Relaxed structures: Si/Si0.0625Ge0.9375 on Ge(001)

Each layer is strained to the substrate's lattice, and an alloy is one quasirandom cell.

A superlattice of the two layers (Ge45Si51), relaxed in r2SCAN:
96
Lattice="7.9903 0 0 0 7.9903 0 0 0 32.6733" pbc="T T T"
Si 3.994 -0.001 0.675
Si 0.006 3.998 0.66
Si 3.989 3.996 0.665
Si 0.001 7.988 0.671
Si 1.997 3.996 1.978
Si 5.994 3.996 1.967
Si 1.997 7.989 1.98
Si 5.994 7.989 1.978
Si 1.997 1.998 3.293
Si 5.994 2 3.289
Si 1.997 5.992 3.294
Si 5.993 5.99 3.29
Si -0.001 1.998 4.607
Si 3.996 1.998 4.606
Si -0.001 5.992 4.608
Si 3.996 5.992 4.607
Si -0.001 0 5.922
Si 3.996 0 5.922
Si 0 3.995 5.924
Si 3.995 3.995 5.923
Si 1.998 0 7.238
Si 5.993 0 7.238
Si 1.998 3.995 7.238
Si 5.993 3.995 7.238
Si 1.998 1.998 8.554
Si 5.993 1.998 8.553
Si 1.998 5.992 8.554
Si 5.993 5.993 8.553
Si 3.996 1.998 9.869
Si 7.989 1.998 9.868
Si 3.996 5.992 9.869
Si 7.989 5.992 9.869
Si 0 0 11.182
Si 3.996 0 11.182
Si 3.997 3.995 11.186
Si 7.988 3.995 11.185
Si 1.997 0 12.495
Si 5.993 0 12.497
Si 1.997 3.996 12.496
Si 5.993 3.996 12.508
Si 1.996 1.997 13.808
Si 5.994 1.992 13.819
Si 1.997 5.993 13.809
Si 5.993 5.999 13.82
Si 0.005 1.993 15.123
Si 3.99 1.993 15.121
Si 0.005 5.998 15.122
Si 3.99 5.997 15.121
Ge 0.028 0 16.497
Ge 3.967 0.003 16.496
Ge 0.001 3.996 16.472
Ge 3.994 3.993 16.472
Si 1.997 0 17.89
Ge 5.993 0 17.892
Ge 1.997 3.995 17.89
Ge 5.993 3.996 17.89
Ge 1.997 1.969 19.278
Ge 5.994 1.997 19.302
Ge 1.998 6.021 19.279
Ge 5.993 5.993 19.304
Ge 0.005 1.993 20.706
Ge 3.99 1.993 20.704
Ge 0.006 5.997 20.714
Ge 3.991 5.997 20.706
Ge 0 0.007 22.131
Ge 3.995 0.001 22.121
Ge 0.005 3.989 22.124
Ge 3.99 3.994 22.114
Ge 2.003 0.005 23.538
Ge 5.988 0.005 23.538
Ge 2.003 3.99 23.537
Ge 5.988 3.989 23.537
Ge 1.998 5.993 24.939
Ge 5.992 5.997 24.945
Ge 2.026 1.998 24.964
Ge 5.965 1.992 24.97
Ge 0.005 1.993 26.355
Si 3.991 1.993 26.354
Ge 0.004 5.997 26.355
Ge 3.991 5.997 26.354
Ge 3.994 3.967 27.732
Ge 0.028 0.001 27.781
Ge 3.967 0.029 27.756
Ge 0 3.994 27.758
Si 2.003 0.005 29.159
Ge 5.987 0.005 29.158
Ge 2.003 3.99 29.159
Ge 5.987 3.99 29.159
Ge 2.005 6.021 30.541
Ge 1.998 1.969 30.552
Ge 5.992 1.996 30.576
Ge 5.986 5.994 30.565
Ge 0.005 1.992 31.983
Ge 3.99 1.992 31.985
Ge 0.005 5.998 31.971
Ge 3.99 5.998 31.983
